Relaxed structures from a DFT study of the gas-phase protolysis Cu(iPr-amd) + HCOOH → Cu(HCOO) + HiPr-amd; HiPr-amd: N,N'-diisopropylacetamidine, iPr-amd: N,N'-diisopropylacetamidinate

They can include metastable forms and fragments. Learned potentials proposed many of the starting structures.

The products' complex (9 C, 1 Cu, 19 H, 2 N and 2 O atoms, singlet), relaxed in ωB97X-D3(BJ):
33
pbc="F F F"
Cu 1.165 1.557 -1.046
C -1.868 -0.508 1.057
H -2.589 -1.09 0.463
H -1.502 -1.157 1.866
H -2.392 0.337 1.511
C -0.715 -0.07 0.185
N 0.036 -1.045 -0.357
C 0.007 -2.47 -0.02
H -1.022 -2.738 0.261
C 0.389 -3.266 -1.267
H -0.325 -3.08 -2.084
H 0.397 -4.344 -1.046
H 1.392 -2.97 -1.615
C 0.947 -2.767 1.152
H 0.67 -2.186 2.045
H 0.921 -3.837 1.414
H 1.98 -2.5 0.878
N -0.431 1.177 -0.08
C -1.234 2.294 0.434
H -2.292 1.995 0.513
C -0.727 2.719 1.813
H -1.299 3.578 2.199
H 0.334 3.008 1.748
H -0.806 1.895 2.54
C -1.167 3.449 -0.563
H -1.796 4.289 -0.228
H -0.131 3.817 -0.661
H -1.51 3.128 -1.558
O 2.802 1.578 -1.99
C 3.178 0.367 -2.166
H 4.141 0.258 -2.713
O 2.581 -0.652 -1.791
H 0.863 -0.765 -0.895

The reactants' complex (9 C, 1 Cu, 19 H, 2 N and 2 O atoms, singlet), relaxed in ωB97X-D3(BJ):
33
pbc="F F F"
Cu -2.326 0.639 0.804
C 0.39 0.519 2.129
H 0.906 -0.228 2.749
H 0.867 1.494 2.315
H -0.653 0.581 2.48
C 0.462 0.158 0.651
N -0.742 0.148 0.004
C -0.713 -0.171 -1.42
H 0.025 -0.978 -1.572
C -0.273 1.031 -2.26
H 0.718 1.368 -1.928
H -0.214 0.775 -3.331
H -0.99 1.862 -2.139
C -2.083 -0.676 -1.874
H -2.831 0.141 -1.815
H -2.064 -1.008 -2.924
H -2.41 -1.529 -1.254
N 1.56 -0.115 0.035
C 2.826 -0.146 0.749
H 2.814 0.491 1.656
C 3.918 0.4 -0.173
H 4.904 0.392 0.32
H 3.976 -0.212 -1.088
H 3.686 1.433 -0.475
C 3.146 -1.58 1.186
H 3.168 -2.24 0.304
H 4.124 -1.64 1.693
H 2.376 -1.966 1.873
O -4.112 0.957 1.457
C -5.092 0.421 0.961
H -6.106 0.59 1.357
O -5.086 -0.394 -0.068
H -4.17 -0.516 -0.404
